Relaxed crystal structures

Zr2Bi2N (P-3m1), relaxed in r2SCAN:
{"group": "P-3m1", "cell": {"a": 3.4, "c": 11.251}, "sites": [["N", "1a", 0, 0, 0], ["Zr", "2d", "1/3", "2/3", 0.1052], ["Bi", "2d", "2/3", "1/3", 0.3268]]}

Zr2Tl2N (P-3m1), relaxed in r2SCAN:
{"group": "P-3m1", "cell": {"a": 3.361, "c": 9.878}, "sites": [["N", "1a", 0, 0, 0], ["Zr", "2d", "1/3", "2/3", 0.1226], ["Tl", "2d", "2/3", "1/3", 0.3728]]}

NaZr2NS2 (P-3m1), relaxed in r2SCAN:
{"group": "P-3m1", "cell": {"a": 3.485, "c": 9.526}, "sites": [["N", "1a", 0, 0, 0], ["Zr", "2d", "1/3", "2/3", 0.1248], ["S", "2d", "2/3", "1/3", 0.2983], ["Na", "1b", 0, 0, 0.5]]}

NaZr6N3S6 (P-31m), relaxed in r2SCAN:
{"group": "P-31m", "cell": {"a": 5.963, "c": 9.801}, "sites": [["N", "1a", 0, 0, 0], ["N", "2c", "1/3", "2/3", 0], ["Zr", "6k", 0.334, 0, 0.1289], ["S", "6k", 0.6653, 0, 0.2912], ["Na", "1b", 0, 0, 0.5]]}

NaZr3Nb6N6S6 (P-31m), relaxed in r2SCAN:
{"group": "P-31m", "cell": {"a": 5.548, "c": 12.881}, "sites": [["Zr", "1a", 0, 0, 0], ["Zr", "2c", "1/3", "2/3", 0], ["N", "6k", 0.3333, 0, 0.1004], ["Nb", "6k", 0.6669, 0, 0.2025], ["S", "6k", 0.3341, 0, 0.3289], ["Na", "1b", 0, 0, 0.5]]}

NaZr3Nb6N6S6 (P-31m), relaxed in PBEsol:
{"group": "P-31m", "cell": {"a": 5.492, "c": 12.898}, "sites": [["Zr", "1a", 0, 0, 0], ["Zr", "2c", "1/3", "2/3", 0], ["N", "6k", 0.3332, 0, 0.1013], ["Nb", "6k", 0.6668, 0, 0.2002], ["S", "6k", 0.334, 0, 0.327], ["Na", "1b", 0, 0, 0.5]]}

NaZr6Ta3Nb6N12S6 (P-62m), relaxed in r2SCAN:
{"group": "P-62m", "cell": {"a": 5.46, "c": 18.45}, "sites": [["Ta", "3f", 0.6667, 0, 0], ["N", "6i", 0.3334, 0, 0.0711], ["Zr", "2e", 0, 0, 0.1462], ["Zr", "4h", "1/3", "2/3", 0.1463], ["N", "6i", 0.6668, 0, 0.2182], ["Nb", "6i", 0.3331, 0, 0.2899], ["S", "6i", 0.6659, 0, 0.3786], ["Na", "1b", 0, 0, 0.5]]}

NaZr6Ti3Nb6N12S6 (P-62m), relaxed in r2SCAN:
{"group": "P-62m", "cell": {"a": 5.496, "c": 18.109}, "sites": [["Ti", "3f", 0.6666, 0, 0], ["N", "6i", 0.3334, 0, 0.0716], ["Zr", "2e", 0, 0, 0.1408], ["Zr", "4h", "1/3", "2/3", 0.1409], ["N", "6i", 0.6668, 0, 0.2137], ["Nb", "6i", 0.3332, 0, 0.2867], ["S", "6i", 0.666, 0, 0.3767], ["Na", "1b", 0, 0, 0.5]]}

Sc2Zr2C2NHF (R3m), relaxed in r2SCAN:
{"group": "R3m", "cell": {"a": 3.306, "c": 34.094}, "sites": [["N", "3a", 0, 0, 0], ["Zr", "3a", 0, 0, 0.7064], ["Zr", "3a", 0, 0, 0.2946], ["C", "3a", 0, 0, 0.4118], ["C", "3a", 0, 0, 0.5879], ["Sc", "3a", 0, 0, 0.1159], ["Sc", "3a", 0, 0, 0.8855], ["H", "3a", 0, 0, 0.8066], ["F", "3a", 0, 0, 0.185]]}

Sc3ZrC2NHF (R3m), relaxed in r2SCAN:
{"group": "R3m", "cell": {"a": 3.296, "c": 33.96}, "sites": [["C", "3a", 0, 0, 0], ["Sc", "3a", 0, 0, 0.7055], ["N", "3a", 0, 0, 0.4141], ["Sc", "3a", 0, 0, 0.1136], ["H", "3a", 0, 0, 0.8035], ["Zr", "3a", 0, 0, 0.2943], ["C", "3a", 0, 0, 0.5853], ["Sc", "3a", 0, 0, 0.8835], ["F", "3a", 0, 0, 0.181]]}

ScZr3C2NHF (R3m), relaxed in r2SCAN:
{"group": "R3m", "cell": {"a": 3.309, "c": 34.427}, "sites": [["N", "3a", 0, 0, 0], ["Zr", "3a", 0, 0, 0.7069], ["Zr", "3a", 0, 0, 0.2959], ["C", "3a", 0, 0, 0.4121], ["C", "3a", 0, 0, 0.5894], ["Zr", "3a", 0, 0, 0.1154], ["Sc", "3a", 0, 0, 0.8874], ["H", "3a", 0, 0, 0.8072], ["F", "3a", 0, 0, 0.1869]]}

Sc3ZrC2NH2 (R3m), relaxed in r2SCAN:
{"group": "R3m", "cell": {"a": 3.31, "c": 32.449}, "sites": [["C", "3a", 0, 0, 0], ["Sc", "3a", 0, 0, 0.7064], ["N", "3a", 0, 0, 0.418], ["Sc", "3a", 0, 0, 0.1175], ["H", "3a", 0, 0, 0.8119], ["Zr", "3a", 0, 0, 0.2921], ["C", "3a", 0, 0, 0.5818], ["Sc", "3a", 0, 0, 0.8781], ["H", "3a", 0, 0, 0.1818]]}

Sc4Zr5C6N2HF (R3m), relaxed in r2SCAN:
{"group": "R3m", "cell": {"a": 3.304, "c": 74.305}, "sites": [["Zr", "3a", 0, 0, 0], ["C", "3a", 0, 0, 0.3515], ["Zr", "3a", 0, 0, 0.7036], ["C", "3a", 0, 0, 0.0549], ["Sc", "3a", 0, 0, 0.4059], ["N", "3a", 0, 0, 0.7582], ["Sc", "3a", 0, 0, 0.1066], ["N", "3a", 0, 0, 0.4595], ["Sc", "3a", 0, 0, 0.8076], ["H", "3a", 0, 0, 0.1517], ["C", "3a", 0, 0, 0.6481], ["Zr", "3a", 0, 0, 0.2966], ["C", "3a", 0, 0, 0.9447], ["Zr", "3a", 0, 0, 0.5932], ["C", "3a", 0, 0, 0.2411], ["Zr", "3a", 0, 0, 0.8899], ["C", "3a", 0, 0, 0.5373], ["Sc", "3a", 0, 0, 0.1881], ["F", "3a", 0, 0, 0.8384]]}

Sc4Hf3Zr2C6N2HF (R3m), relaxed in r2SCAN:
{"group": "R3m", "cell": {"a": 3.285, "c": 73.983}, "sites": [["Hf", "3a", 0, 0, 0], ["C", "3a", 0, 0, 0.3511], ["Zr", "3a", 0, 0, 0.7034], ["C", "3a", 0, 0, 0.0548], ["Sc", "3a", 0, 0, 0.4059], ["N", "3a", 0, 0, 0.7584], ["Sc", "3a", 0, 0, 0.1069], ["N", "3a", 0, 0, 0.4599], ["Sc", "3a", 0, 0, 0.8082], ["H", "3a", 0, 0, 0.1523], ["C", "3a", 0, 0, 0.6484], ["Hf", "3a", 0, 0, 0.2971], ["C", "3a", 0, 0, 0.9455], ["Hf", "3a", 0, 0, 0.5944], ["C", "3a", 0, 0, 0.2427], ["Zr", "3a", 0, 0, 0.8912], ["C", "3a", 0, 0, 0.5386], ["Sc", "3a", 0, 0, 0.1892], ["F", "3a", 0, 0, 0.8393]]}

Sc4Hf3Zr2C6N2HF (R-3m), relaxed in r2SCAN:
{"group": "R-3m", "cell": {"a": 3.281, "c": 148.755}, "sites": [["F", "6c", 0, 0, 0.6734], ["Sc", "6c", 0, 0, 0.3475], ["C", "6c", 0, 0, 0.0226], ["Zr", "6c", 0, 0, 0.6986], ["C", "6c", 0, 0, 0.3745], ["Hf", "6c", 0, 0, 0.0502], ["C", "6c", 0, 0, 0.7259], ["Hf", "6c", 0, 0, 0.4015], ["C", "6c", 0, 0, 0.0772], ["Hf", "6c", 0, 0, 0.7529], ["C", "6c", 0, 0, 0.4284], ["Zr", "6c", 0, 0, 0.1046], ["C", "6c", 0, 0, 0.7802], ["Sc", "6c", 0, 0, 0.4557], ["N", "6c", 0, 0, 0.1319], ["Sc", "6c", 0, 0, 0.8061], ["N", "6c", 0, 0, 0.4826], ["Sc", "6c", 0, 0, 0.1566], ["H", "6c", 0, 0, 0.8294]]}
